Relaxed structures from a DFT study of these cases:
- TiI4 adsorbed on amorphous SiO2 with 4.1 OH per nm²
- the reaction O-H* + TiI4 → O-TiI3* + HI on amorphous SiO2 with 4.1 OH per nm²

They can include metastable forms and reference structures, such as a clean host or a free molecule. Learned potentials proposed many of the starting structures, and made any amorphous part.

A slab (H12I4O60Si29Ti), relaxed in r2SCAN+rVV10 with the first 34 atoms held:
106
Lattice="12.0481 0 0 -0.1842 12.0409 0 0 0 30" pbc="T T F"
H 6.495 8.504 6
H 1.397 2.37 6.221
H 5.891 4.253 6.189
H 11.44 11.547 6.236
O 0.269 11.59 6.618
O 0.771 2.226 6.933
O 8.161 3.645 7.092
H 10.634 4.226 7.212
Si 6.606 3.958 7.436
Si 6.571 8.685 7.449
Si 0.771 0.764 7.654
O 7.192 10.182 7.744
H 2.94 4.14 7.884
Si 9.444 3.98 8.027
O 5.941 2.668 8.148
O 7.549 7.546 8.092
O 5.076 8.57 8.086
O 2.237 0.405 8.21
O 6.488 5.182 8.481
O 9.145 0.083 8.704
O 11.695 0.874 8.784
O 9.067 5.368 8.81
O 3.884 10.753 8.875
O 9.703 2.679 8.951
Si 7.654 6.183 8.968
Si 7.948 10.878 9
Si 3.326 0.06 9.346
Si 10.2 1.178 9.301
Si 4.285 9.267 9.312
O 8.806 9.659 9.647
O 2.968 8.441 9.835
O 6.863 11.426 10.101
O 5.329 9.28 10.562
O 2.308 11.819 10.685
Si 3.006 4.294 9.332
O 2.998 5.889 9.472
O 4.473 1.165 9.662
Si 5.364 2.519 9.669
O 4.377 3.747 9.989
O 1.797 3.588 10.156
O 7.322 6.416 10.538
Si 2.845 7.024 10.579
O 6.532 2.645 10.805
O 10.361 1.087 10.901
Si 9.202 9.471 11.212
O 1.405 6.802 11.296
O 10.699 9.979 11.467
O 11.738 3.254 11.589
O 4.132 7.035 11.582
Si 1.305 3.309 11.677
O 9.001 7.959 11.713
Si 7.116 11.492 11.705
O 9.064 3.177 11.78
Si 10.461 2.337 11.935
Si 4.96 8.408 11.914
O 7.979 0.868 11.992
Si 7.625 2.437 11.989
Si 7.654 7.086 11.965
Si 2.018 0.289 12.139
O 8.193 10.367 12.103
O 1.974 1.922 12.223
O 0.336 11.798 12.346
O 6.407 8.004 12.488
O 1.693 4.579 12.639
O 5.884 11.351 12.747
Si 1.178 6.124 12.758
Si 11.468 10.551 12.765
O 3.976 9.269 12.856
O 7.923 6.061 13.181
O 0.314 9.306 13.275
O 2.762 11.629 13.27
O 10.71 1.775 13.425
O 11.714 6.146 13.363
O 7.157 2.741 13.509
O 1.973 7.158 13.741
O 10.418 11.156 13.858
Si 3.372 10.288 13.962
Si 1.191 8.464 14.352
Si 5.945 11.311 14.401
Si 10.284 0.603 14.456
I 4.744 4.918 14.582
H 8.013 10.489 14.64
O 8.706 0.803 14.718
Si 8.225 6.509 14.732
O 9.69 7.229 14.723
Si 7.426 1.821 14.844
Si 11.181 6.651 14.836
O 2.292 9.505 14.891
O 7.108 10.285 14.901
O 4.564 10.704 14.946
O 6.207 0.768 14.98
H 7.043 8.412 15.133
O 7.112 7.471 15.362
O 0.12 7.828 15.391
O 8.341 5.176 15.664
O 11.116 0.693 15.84
O 11.086 5.404 15.879
H 7.676 3.694 16.007
H 11.857 4.845 16.045
H 9.251 5.029 15.977
O 7.568 2.729 16.147
I 1.592 2.862 16.13
H 10.773 1.255 16.537
Ti 3.514 4.461 16.737
I 2.603 6.639 17.674
I 5.001 3.346 18.448

A slab (H12I4O60Si29Ti), relaxed in r2SCAN+rVV10 with the first 34 atoms held:
106
Lattice="12.0481 0 0 -0.1842 12.0409 0 0 0 30" pbc="T T F"
H 6.495 8.504 6
H 1.397 2.37 6.221
H 5.891 4.253 6.189
H 11.44 11.547 6.236
O 0.269 11.59 6.618
O 0.771 2.226 6.933
O 8.161 3.645 7.092
H 10.634 4.226 7.212
Si 6.606 3.958 7.436
Si 6.571 8.685 7.449
Si 0.771 0.764 7.654
O 7.192 10.182 7.744
H 2.94 4.14 7.884
Si 9.444 3.98 8.027
O 5.941 2.668 8.148
O 7.549 7.546 8.092
O 5.076 8.57 8.086
O 2.237 0.405 8.21
O 6.488 5.182 8.481
O 9.145 0.083 8.704
O 11.695 0.874 8.784
O 9.067 5.368 8.81
O 3.884 10.753 8.875
O 9.703 2.679 8.951
Si 7.654 6.183 8.968
Si 7.948 10.878 9
Si 3.326 0.06 9.346
Si 10.2 1.178 9.301
Si 4.285 9.267 9.312
O 8.806 9.659 9.647
O 2.968 8.441 9.835
O 6.863 11.426 10.101
O 5.329 9.28 10.562
O 2.308 11.819 10.685
Si 3.014 4.296 9.332
O 3.013 5.892 9.463
O 4.472 1.165 9.661
Si 5.366 2.516 9.669
O 4.383 3.747 9.989
O 1.807 3.596 10.161
O 7.318 6.415 10.537
Si 2.851 7.021 10.575
O 6.533 2.633 10.805
O 10.358 1.091 10.901
Si 9.199 9.469 11.213
O 1.411 6.788 11.285
O 10.693 9.977 11.483
O 11.735 3.268 11.564
O 4.134 7.032 11.582
Si 1.302 3.311 11.677
O 8.998 7.956 11.712
Si 7.114 11.493 11.705
O 9.056 3.181 11.772
Si 10.459 2.352 11.921
Si 4.961 8.406 11.912
O 7.976 0.867 12.014
Si 7.621 2.438 11.995
Si 7.651 7.083 11.965
Si 2.013 0.284 12.14
O 8.186 10.363 12.102
O 1.959 1.917 12.221
O 0.336 11.785 12.36
O 6.406 8.002 12.489
O 1.688 4.574 12.652
O 5.876 11.345 12.738
Si 1.178 6.123 12.752
Si 11.448 10.556 12.788
O 3.978 9.265 12.857
O 7.918 6.056 13.18
O 11.712 6.16 13.345
O 0.274 9.308 13.326
O 2.765 11.624 13.267
O 10.721 1.803 13.411
O 7.15 2.757 13.51
O 1.972 7.167 13.728
O 10.386 11.181 13.861
Si 3.377 10.285 13.961
Si 1.19 8.46 14.365
Si 5.954 11.308 14.391
Si 10.309 0.642 14.458
H 8.026 10.477 14.583
Si 8.237 6.507 14.725
O 9.704 7.222 14.703
O 8.744 0.882 14.766
Si 11.192 6.64 14.828
Si 7.423 1.846 14.854
I 4.635 5.013 14.872
O 2.296 9.502 14.891
O 7.128 10.289 14.88
O 4.574 10.702 14.943
O 6.228 0.762 14.967
H 7.062 8.413 15.13
O 7.133 7.473 15.363
O 0.146 7.79 15.416
O 8.358 5.174 15.657
O 11.218 0.705 15.792
O 11.116 5.364 15.843
H 7.635 3.719 16.015
H 9.261 5.031 15.988
O 7.462 2.764 16.156
H 11.185 1.489 16.343
I 2.469 1.828 16.283
H 11.875 5.207 16.423
Ti 3.615 3.997 16.949
I 1.905 5.655 17.933
I 5.333 3.586 18.756

A slab (H12I4O60Si29Ti), relaxed in r2SCAN+rVV10 with the first 34 atoms held:
106
Lattice="12.0481 0 0 -0.1842 12.0409 0 0 0 30" pbc="T T F"
H 6.495 8.504 6
H 1.397 2.37 6.221
H 5.891 4.253 6.189
H 11.44 11.547 6.236
O 0.269 11.59 6.618
O 0.771 2.226 6.933
O 8.161 3.645 7.092
H 10.634 4.226 7.212
Si 6.606 3.958 7.436
Si 6.571 8.685 7.449
Si 0.771 0.764 7.654
O 7.192 10.182 7.744
H 2.94 4.14 7.884
Si 9.444 3.98 8.027
O 5.941 2.668 8.148
O 7.549 7.546 8.092
O 5.076 8.57 8.086
O 2.237 0.405 8.21
O 6.488 5.182 8.481
O 9.145 0.083 8.704
O 11.695 0.874 8.784
O 9.067 5.368 8.81
O 3.884 10.753 8.875
O 9.703 2.679 8.951
Si 7.654 6.183 8.968
Si 7.948 10.878 9
Si 3.326 0.06 9.346
Si 10.2 1.178 9.301
Si 4.285 9.267 9.312
O 8.806 9.659 9.647
O 2.968 8.441 9.835
O 6.863 11.426 10.101
O 5.329 9.28 10.562
O 2.308 11.819 10.685
Si 3.017 4.293 9.33
O 3.01 5.888 9.466
O 4.472 1.163 9.66
Si 5.369 2.512 9.67
O 4.386 3.744 9.991
O 1.804 3.587 10.146
O 7.32 6.419 10.535
Si 2.849 7.022 10.575
O 6.539 2.609 10.805
O 10.356 1.098 10.905
Si 9.198 9.462 11.21
O 1.402 6.799 11.279
O 10.689 9.983 11.475
O 11.734 3.28 11.561
O 4.133 7.03 11.579
Si 1.304 3.314 11.665
O 9.001 7.953 11.714
Si 7.109 11.487 11.703
O 9.048 3.172 11.794
Si 10.461 2.363 11.923
Si 4.96 8.402 11.912
Si 7.611 2.427 12.014
Si 7.652 7.076 11.967
Si 2.012 0.283 12.142
O 7.974 0.853 12.053
O 8.182 10.355 12.101
O 1.954 1.916 12.205
O 0.331 11.788 12.375
O 6.408 7.999 12.489
O 1.705 4.584 12.625
Si 1.177 6.128 12.745
O 5.864 11.315 12.718
O 3.967 9.261 12.847
Si 11.425 10.567 12.785
O 7.934 6.04 13.165
O 2.762 11.625 13.269
O 10.747 1.82 13.418
O 11.717 6.139 13.354
O 0.225 9.323 13.364
O 7.116 2.758 13.516
O 1.962 7.18 13.716
O 10.323 11.208 13.827
Si 3.372 10.279 13.958
H 7.975 10.292 14.328
Si 10.278 0.673 14.44
Si 1.17 8.458 14.371
Si 5.961 11.262 14.371
Si 8.24 6.443 14.727
O 9.695 7.192 14.738
Si 11.189 6.611 14.842
O 7.149 10.244 14.826
O 6.256 0.708 14.945
O 8.777 1.027 14.865
Si 7.363 1.877 14.885
O 2.282 9.503 14.88
O 4.578 10.677 14.937
H 7.019 8.308 15.159
O 7.102 7.366 15.372
O 0.141 7.771 15.42
O 8.368 5.083 15.61
I 1.682 2.892 15.73
O 11.271 0.656 15.766
H 9.273 4.919 15.93
O 11.093 5.346 15.854
H 11.829 4.725 15.954
H 11.342 11.785 16.004
H 7.49 3.72 16.078
O 7.194 2.793 16.175
Ti 0.34 1.603 17.56
I 0.648 11.075 17.928
I 10.106 2.604 18.168
I 1.685 2.393 19.59

A slab (H12I4O60Si29Ti), relaxed in r2SCAN+rVV10 with the first 34 atoms held:
106
Lattice="12.0481 0 0 -0.1842 12.0409 0 0 0 30" pbc="T T F"
H 6.495 8.504 6
H 1.397 2.37 6.221
H 5.891 4.253 6.189
H 11.44 11.547 6.236
O 0.269 11.59 6.618
O 0.771 2.226 6.933
O 8.161 3.645 7.092
H 10.634 4.226 7.212
Si 6.606 3.958 7.436
Si 6.571 8.685 7.449
Si 0.771 0.764 7.654
O 7.192 10.182 7.744
H 2.94 4.14 7.884
Si 9.444 3.98 8.027
O 5.941 2.668 8.148
O 7.549 7.546 8.092
O 5.076 8.57 8.086
O 2.237 0.405 8.21
O 6.488 5.182 8.481
O 9.145 0.083 8.704
O 11.695 0.874 8.784
O 9.067 5.368 8.81
O 3.884 10.753 8.875
O 9.703 2.679 8.951
Si 7.654 6.183 8.968
Si 7.948 10.878 9
Si 3.326 0.06 9.346
Si 10.2 1.178 9.301
Si 4.285 9.267 9.312
O 8.806 9.659 9.647
O 2.968 8.441 9.835
O 6.863 11.426 10.101
O 5.329 9.28 10.562
O 2.308 11.819 10.685
Si 3.016 4.3 9.331
O 3.006 5.895 9.469
O 4.472 1.166 9.663
Si 5.363 2.518 9.668
O 4.39 3.755 9.985
O 1.816 3.587 10.155
O 7.318 6.411 10.535
Si 2.841 7.023 10.583
O 6.535 2.632 10.803
O 10.364 1.099 10.9
Si 9.199 9.477 11.214
O 1.404 6.785 11.298
O 10.686 9.996 11.493
O 11.749 3.284 11.55
O 4.129 7.039 11.584
O 9.066 3.195 11.747
Si 1.318 3.318 11.676
O 9.001 7.961 11.709
Si 7.117 11.5 11.705
Si 10.474 2.371 11.906
Si 7.651 7.093 11.948
Si 4.957 8.405 11.917
O 7.989 0.871 12.009
Si 7.639 2.443 11.975
Si 2.013 0.288 12.14
O 8.178 10.362 12.104
O 1.962 1.918 12.217
O 0.333 11.794 12.362
O 6.414 8.007 12.483
O 1.718 4.575 12.644
Si 1.188 6.116 12.773
Si 11.446 10.568 12.798
O 5.888 11.376 12.754
O 3.997 9.277 12.871
O 7.933 6.064 13.169
O 0.26 9.32 13.339
O 2.764 11.626 13.265
O 10.724 1.834 13.398
O 11.728 6.112 13.388
O 7.199 2.765 13.505
O 1.964 7.187 13.727
O 10.388 11.206 13.877
Si 3.368 10.289 13.968
Si 1.173 8.461 14.379
Si 5.944 11.33 14.402
Si 10.353 0.687 14.461
Si 8.234 6.543 14.687
O 9.713 7.162 14.735
H 8.034 10.564 14.655
O 8.777 0.894 14.789
Si 7.456 1.842 14.826
Si 11.219 6.579 14.879
O 2.284 9.513 14.893
O 7.133 10.32 14.902
O 4.565 10.732 14.947
O 6.25 0.786 14.992
I 4.697 5.382 15.239
H 7.138 8.596 15.171
O 7.153 7.619 15.294
O 0.124 7.797 15.422
O 11.291 0.935 15.746
H 7.855 4.426 15.752
O 11.254 5.277 15.825
O 7.955 5.413 15.819
O 7.579 2.873 16.07
H 11.312 0.301 16.464
H 10.903 5.35 16.718
H 6.944 2.915 16.803
Ti 6.392 6.504 17.036
I 4.779 8.347 17.817
I 8.59 7.494 18.294
I 6.096 4.53 18.76

A slab (H12I4O60Si29Ti), relaxed in r2SCAN+rVV10 with the first 34 atoms held:
106
Lattice="12.0481 0 0 -0.1842 12.0409 0 0 0 30" pbc="T T F"
H 6.495 8.504 6
H 1.397 2.37 6.221
H 5.891 4.253 6.189
H 11.44 11.547 6.236
O 0.269 11.59 6.618
O 0.771 2.226 6.933
O 8.161 3.645 7.092
H 10.634 4.226 7.212
Si 6.606 3.958 7.436
Si 6.571 8.685 7.449
Si 0.771 0.764 7.654
O 7.192 10.182 7.744
H 2.94 4.14 7.884
Si 9.444 3.98 8.027
O 5.941 2.668 8.148
O 7.549 7.546 8.092
O 5.076 8.57 8.086
O 2.237 0.405 8.21
O 6.488 5.182 8.481
O 9.145 0.083 8.704
O 11.695 0.874 8.784
O 9.067 5.368 8.81
O 3.884 10.753 8.875
O 9.703 2.679 8.951
Si 7.654 6.183 8.968
Si 7.948 10.878 9
Si 3.326 0.06 9.346
Si 10.2 1.178 9.301
Si 4.285 9.267 9.312
O 8.806 9.659 9.647
O 2.968 8.441 9.835
O 6.863 11.426 10.101
O 5.329 9.28 10.562
O 2.308 11.819 10.685
Si 3.013 4.292 9.33
O 3.004 5.888 9.459
O 4.471 1.164 9.66
Si 5.366 2.515 9.67
O 4.384 3.747 9.988
O 1.806 3.586 10.155
O 7.319 6.419 10.535
Si 2.848 7.019 10.569
O 6.529 2.618 10.811
O 10.348 1.093 10.903
Si 9.2 9.469 11.213
O 1.402 6.792 11.274
O 10.688 9.99 11.494
O 11.728 3.27 11.556
O 4.134 7.023 11.572
Si 1.296 3.309 11.67
O 9.001 7.957 11.713
Si 7.11 11.487 11.704
O 9.04 3.176 11.782
Si 10.45 2.357 11.922
Si 4.961 8.395 11.906
O 7.961 0.859 12.049
Si 7.606 2.433 12.015
Si 7.655 7.08 11.964
Si 2.013 0.282 12.143
O 8.183 10.359 12.1
O 1.952 1.916 12.223
O 0.338 11.783 12.377
O 6.406 7.994 12.49
O 1.687 4.579 12.637
Si 1.172 6.128 12.74
O 5.867 11.311 12.724
O 3.962 9.25 12.84
Si 11.423 10.576 12.808
O 7.936 6.043 13.165
O 11.712 6.153 13.35
O 2.775 11.623 13.265
O 10.72 1.821 13.413
O 0.226 9.32 13.366
O 7.12 2.761 13.523
O 1.964 7.183 13.707
Si 3.377 10.272 13.948
O 10.346 11.221 13.857
Si 1.174 8.462 14.367
Si 5.967 11.266 14.374
Si 10.303 0.682 14.483
H 8.035 10.403 14.507
Si 8.241 6.449 14.723
O 9.7 7.185 14.739
O 8.76 0.987 14.846
Si 11.197 6.619 14.841
O 6.235 0.717 14.948
Si 7.374 1.862 14.88
O 2.29 9.502 14.882
O 7.149 10.256 14.857
O 4.588 10.657 14.93
H 7.028 8.317 15.143
O 7.107 7.378 15.371
O 0.158 7.764 15.427
O 8.366 5.093 15.617
O 11.264 0.713 15.778
O 11.112 5.341 15.85
H 9.268 4.936 15.942
H 7.514 3.708 16.071
I 2.901 4.713 16.102
O 7.251 2.774 16.185
H 11.915 4.959 16.22
H 11.212 1.435 16.411
I 2.907 0.677 17.008
Ti 2.429 2.977 17.91
I 11.994 3.108 18.589
I 3.883 3.434 19.931

A slab (H12I4O60Si29Ti), relaxed in r2SCAN+rVV10 with the first 34 atoms held:
106
Lattice="12.0481 0 0 -0.1842 12.0409 0 0 0 30" pbc="T T F"
H 6.495 8.504 6
H 1.397 2.37 6.221
H 5.891 4.253 6.189
H 11.44 11.547 6.236
O 0.269 11.59 6.618
O 0.771 2.226 6.933
O 8.161 3.645 7.092
H 10.634 4.226 7.212
Si 6.606 3.958 7.436
Si 6.571 8.685 7.449
Si 0.771 0.764 7.654
O 7.192 10.182 7.744
H 2.94 4.14 7.884
Si 9.444 3.98 8.027
O 5.941 2.668 8.148
O 7.549 7.546 8.092
O 5.076 8.57 8.086
O 2.237 0.405 8.21
O 6.488 5.182 8.481
O 9.145 0.083 8.704
O 11.695 0.874 8.784
O 9.067 5.368 8.81
O 3.884 10.753 8.875
O 9.703 2.679 8.951
Si 7.654 6.183 8.968
Si 7.948 10.878 9
Si 3.326 0.06 9.346
Si 10.2 1.178 9.301
Si 4.285 9.267 9.312
O 8.806 9.659 9.647
O 2.968 8.441 9.835
O 6.863 11.426 10.101
O 5.329 9.28 10.562
O 2.308 11.819 10.685
Si 3.011 4.296 9.332
O 3.011 5.892 9.465
O 4.472 1.165 9.662
Si 5.365 2.517 9.669
O 4.38 3.747 9.989
O 1.803 3.597 10.161
O 7.319 6.415 10.537
Si 2.85 7.022 10.576
O 6.532 2.639 10.804
O 10.359 1.091 10.901
Si 9.199 9.47 11.213
O 1.411 6.791 11.289
O 10.696 9.975 11.479
O 11.736 3.265 11.573
O 4.133 7.034 11.583
Si 1.302 3.311 11.678
O 8.997 7.957 11.712
Si 7.115 11.494 11.705
O 9.058 3.182 11.775
Si 10.459 2.348 11.925
Si 4.961 8.407 11.913
O 7.977 0.869 12.004
Si 7.622 2.439 11.992
Si 7.651 7.084 11.965
Si 2.014 0.286 12.139
O 8.189 10.366 12.102
O 1.963 1.918 12.22
O 0.335 11.788 12.354
O 6.406 8.003 12.49
O 1.69 4.574 12.652
O 5.881 11.35 12.743
Si 1.18 6.123 12.755
Si 11.456 10.552 12.78
O 3.979 9.267 12.858
O 7.917 6.057 13.181
O 11.713 6.16 13.347
O 0.29 9.306 13.309
O 2.763 11.625 13.267
O 10.716 1.794 13.415
O 7.151 2.753 13.509
O 1.975 7.163 13.733
O 10.401 11.171 13.863
Si 3.375 10.287 13.962
Si 1.193 8.461 14.361
Si 5.95 11.314 14.397
Si 10.301 0.628 14.456
H 8.022 10.498 14.629
O 8.729 0.848 14.741
Si 8.236 6.51 14.725
O 9.703 7.224 14.7
Si 7.427 1.838 14.847
I 4.664 4.992 14.832
Si 11.192 6.646 14.828
O 2.297 9.503 14.892
O 7.118 10.292 14.893
O 4.569 10.708 14.945
O 6.22 0.769 14.975
H 7.061 8.417 15.13
O 7.132 7.477 15.362
O 0.142 7.802 15.41
O 8.36 5.18 15.659
O 11.179 0.701 15.809
O 11.118 5.375 15.85
H 7.661 3.713 16.006
H 9.263 5.04 15.991
O 7.517 2.754 16.149
I 2.344 1.909 16.207
H 11.055 1.445 16.402
H 11.882 5.215 16.423
Ti 3.591 4.011 16.899
I 1.961 5.743 17.889
I 5.289 3.478 18.691

A slab (H12O60Si29), relaxed in r2SCAN+rVV10 with the first 34 atoms held:
101
Lattice="12.0481 0 0 -0.1842 12.0409 0 0 0 30" pbc="T T F"
H 6.495 8.504 6
H 1.397 2.37 6.221
H 5.891 4.253 6.189
H 11.44 11.547 6.236
O 0.269 11.59 6.618
O 0.771 2.226 6.933
O 8.161 3.645 7.092
H 10.634 4.226 7.212
Si 6.606 3.958 7.436
Si 6.571 8.685 7.449
Si 0.771 0.764 7.654
O 7.192 10.182 7.744
H 2.94 4.14 7.884
Si 9.444 3.98 8.027
O 5.941 2.668 8.148
O 7.549 7.546 8.092
O 5.076 8.57 8.086
O 2.237 0.405 8.21
O 6.488 5.182 8.481
O 9.145 0.083 8.704
O 11.695 0.874 8.784
O 9.067 5.368 8.81
O 3.884 10.753 8.875
O 9.703 2.679 8.951
Si 7.654 6.183 8.968
Si 7.948 10.878 9
Si 3.326 0.06 9.346
Si 10.2 1.178 9.301
Si 4.285 9.267 9.312
O 8.806 9.659 9.647
O 2.968 8.441 9.835
O 6.863 11.426 10.101
O 5.329 9.28 10.562
O 2.308 11.819 10.685
Si 3.01 4.296 9.331
O 3.007 5.892 9.458
O 4.472 1.164 9.662
Si 5.362 2.517 9.668
O 4.382 3.748 9.988
O 1.805 3.589 10.157
O 7.315 6.427 10.53
Si 2.848 7.019 10.574
O 6.527 2.623 10.811
O 10.334 1.086 10.903
Si 9.2 9.47 11.213
O 1.409 6.787 11.283
O 10.683 10.003 11.491
O 11.732 3.254 11.555
O 4.14 7.024 11.57
Si 1.3 3.312 11.675
O 8.999 7.961 11.714
Si 7.103 11.482 11.703
O 9.043 3.17 11.782
Si 10.453 2.348 11.923
Si 4.962 8.396 11.909
Si 7.607 2.438 12.006
Si 7.656 7.077 11.965
Si 2.013 0.286 12.14
O 7.937 0.859 12.071
O 8.187 10.366 12.106
O 1.962 1.918 12.222
O 0.331 11.8 12.37
O 6.409 7.997 12.495
O 1.687 4.575 12.644
O 5.856 11.288 12.714
Si 1.169 6.125 12.754
O 3.963 9.251 12.846
Si 11.436 10.574 12.799
O 7.939 6.02 13.141
O 11.708 6.171 13.341
O 0.259 9.327 13.332
O 2.76 11.62 13.271
O 10.713 1.803 13.411
O 7.129 2.771 13.527
O 1.97 7.175 13.719
O 10.386 11.215 13.885
Si 3.359 10.265 13.953
Si 1.166 8.45 14.362
H 7.979 10.278 14.384
Si 5.951 11.228 14.361
Si 10.313 0.68 14.497
Si 8.271 6.373 14.712
O 9.695 7.167 14.725
Si 7.378 1.818 14.827
O 7.133 10.225 14.846
O 6.238 0.69 14.926
O 8.767 0.981 14.865
Si 11.198 6.592 14.86
O 2.272 9.503 14.887
O 4.565 10.663 14.937
H 7 8.184 15.19
O 7.109 7.247 15.399
O 0.129 7.79 15.409
O 8.557 5.023 15.544
H 7.892 4.355 15.784
O 11.132 0.865 15.873
O 11.302 5.34 15.867
H 11.988 0.45 15.987
H 10.454 4.889 15.998
O 7.225 2.824 16.097
H 7.232 2.449 16.98

A slab (H11I3O60Si29Ti), relaxed in r2SCAN+rVV10 with the first 34 atoms held:
104
Lattice="12.0481 0 0 -0.1842 12.0409 0 0 0 30" pbc="T T F"
H 6.495 8.504 6
H 1.397 2.37 6.221
H 5.891 4.253 6.189
H 11.44 11.547 6.236
O 0.269 11.59 6.618
O 0.771 2.226 6.933
O 8.161 3.645 7.092
H 10.634 4.226 7.212
Si 6.606 3.958 7.436
Si 6.571 8.685 7.449
Si 0.771 0.764 7.654
O 7.192 10.182 7.744
H 2.94 4.14 7.884
Si 9.444 3.98 8.027
O 5.941 2.668 8.148
O 7.549 7.546 8.092
O 5.076 8.57 8.086
O 2.237 0.405 8.21
O 6.488 5.182 8.481
O 9.145 0.083 8.704
O 11.695 0.874 8.784
O 9.067 5.368 8.81
O 3.884 10.753 8.875
O 9.703 2.679 8.951
Si 7.654 6.183 8.968
Si 7.948 10.878 9
Si 3.326 0.06 9.346
Si 10.2 1.178 9.301
Si 4.285 9.267 9.312
O 8.806 9.659 9.647
O 2.968 8.441 9.835
O 6.863 11.426 10.101
O 5.329 9.28 10.562
O 2.308 11.819 10.685
Si 3.013 4.294 9.329
O 3.005 5.889 9.464
O 4.471 1.164 9.66
Si 5.365 2.515 9.67
O 4.383 3.747 9.988
O 1.803 3.585 10.147
O 7.322 6.419 10.536
Si 2.849 7.021 10.574
O 6.527 2.62 10.812
O 10.354 1.098 10.902
Si 9.198 9.469 11.213
O 1.405 6.797 11.282
O 10.688 9.988 11.492
O 11.729 3.283 11.557
O 4.134 7.029 11.577
Si 1.299 3.312 11.665
O 9.001 7.958 11.715
Si 7.109 11.49 11.705
O 9.039 3.183 11.773
Si 10.45 2.37 11.909
Si 4.961 8.401 11.911
O 7.968 0.862 12.038
Si 7.607 2.434 12.012
Si 7.656 7.079 11.968
Si 2.012 0.281 12.142
O 8.185 10.363 12.102
O 1.946 1.914 12.212
O 0.336 11.78 12.379
O 6.408 7.996 12.49
O 1.704 4.577 12.628
Si 1.183 6.123 12.746
O 5.868 11.322 12.728
O 3.967 9.261 12.846
Si 11.432 10.562 12.803
O 7.941 6.045 13.168
O 2.766 11.626 13.271
O 10.716 1.823 13.399
O 11.722 6.135 13.356
O 0.233 9.307 13.362
O 7.134 2.759 13.524
O 1.972 7.17 13.72
O 10.358 11.21 13.864
Si 3.372 10.278 13.957
Si 10.28 0.678 14.442
Si 1.178 8.45 14.371
Si 5.955 11.277 14.381
H 8.015 10.399 14.5
Si 8.248 6.447 14.729
O 9.71 7.178 14.75
O 8.749 0.949 14.829
Si 11.203 6.601 14.848
O 6.228 0.729 14.949
Si 7.376 1.859 14.883
O 2.286 9.498 14.881
O 7.132 10.259 14.861
O 4.574 10.677 14.939
H 7.032 8.318 15.147
O 7.117 7.38 15.372
O 0.157 7.757 15.427
O 8.37 5.09 15.619
O 11.221 0.835 15.76
I 1.983 2.974 15.909
H 9.272 4.928 15.944
O 11.118 5.325 15.854
H 11.89 4.768 16.015
H 7.547 3.702 16.08
O 7.291 2.764 16.189
Ti 0.278 1.388 17.016
I 1.301 11.417 17.997
I 10.956 2.667 18.743

A slab (H12I4O60Si29Ti), relaxed in r2SCAN+rVV10 with the first 34 atoms held:
106
Lattice="12.0481 0 0 -0.1842 12.0409 0 0 0 30" pbc="T T F"
H 6.495 8.504 6
H 1.397 2.37 6.221
H 5.891 4.253 6.189
H 11.44 11.547 6.236
O 0.269 11.59 6.618
O 0.771 2.226 6.933
O 8.161 3.645 7.092
H 10.634 4.226 7.212
Si 6.606 3.958 7.436
Si 6.571 8.685 7.449
Si 0.771 0.764 7.654
O 7.192 10.182 7.744
H 2.94 4.14 7.884
Si 9.444 3.98 8.027
O 5.941 2.668 8.148
O 7.549 7.546 8.092
O 5.076 8.57 8.086
O 2.237 0.405 8.21
O 6.488 5.182 8.481
O 9.145 0.083 8.704
O 11.695 0.874 8.784
O 9.067 5.368 8.81
O 3.884 10.753 8.875
O 9.703 2.679 8.951
Si 7.654 6.183 8.968
Si 7.948 10.878 9
Si 3.326 0.06 9.346
Si 10.2 1.178 9.301
Si 4.285 9.267 9.312
O 8.806 9.659 9.647
O 2.968 8.441 9.835
O 6.863 11.426 10.101
O 5.329 9.28 10.562
O 2.308 11.819 10.685
Si 3.017 4.299 9.331
O 3.007 5.894 9.467
O 4.472 1.166 9.663
Si 5.364 2.518 9.667
O 4.392 3.755 9.986
O 1.818 3.585 10.155
O 7.317 6.41 10.535
Si 2.842 7.022 10.582
O 6.537 2.63 10.802
O 10.362 1.098 10.9
Si 9.199 9.476 11.215
O 1.405 6.783 11.296
O 11.75 3.282 11.549
O 10.686 9.993 11.497
O 4.13 7.038 11.582
O 9.067 3.194 11.747
Si 1.319 3.315 11.676
O 9 7.96 11.71
Si 7.116 11.499 11.704
Si 10.475 2.37 11.906
Si 7.649 7.093 11.949
Si 4.957 8.405 11.916
O 7.986 0.87 12.017
Si 7.639 2.443 11.975
Si 2.013 0.285 12.142
O 8.178 10.362 12.105
O 1.962 1.915 12.219
O 0.333 11.791 12.365
O 6.413 8.008 12.483
O 1.72 4.573 12.644
O 5.884 11.371 12.749
Si 1.189 6.114 12.771
Si 11.443 10.568 12.804
O 3.996 9.272 12.873
O 7.929 6.066 13.171
O 2.764 11.622 13.266
O 10.725 1.834 13.398
O 11.73 6.107 13.386
O 0.253 9.319 13.351
O 7.196 2.77 13.504
O 1.964 7.186 13.723
O 10.38 11.21 13.876
Si 3.369 10.285 13.97
Si 1.174 8.457 14.382
Si 5.943 11.329 14.397
Si 10.35 0.69 14.463
H 8.034 10.555 14.614
Si 8.237 6.546 14.688
O 9.717 7.164 14.729
O 8.776 0.908 14.798
Si 7.449 1.847 14.826
Si 11.219 6.574 14.878
O 2.285 9.509 14.895
O 7.139 10.325 14.895
O 4.567 10.73 14.947
O 6.246 0.787 14.983
H 7.145 8.603 15.172
I 4.692 5.408 15.282
O 7.163 7.627 15.3
O 0.13 7.786 15.426
O 11.294 0.934 15.744
H 7.849 4.434 15.754
O 11.245 5.269 15.822
O 7.96 5.419 15.822
O 7.556 2.881 16.069
H 11.29 0.318 16.479
H 10.892 5.345 16.714
H 6.919 2.922 16.801
Ti 6.418 6.525 17.055
I 4.838 8.393 17.844
I 8.641 7.496 18.285
I 6.117 4.569 18.795
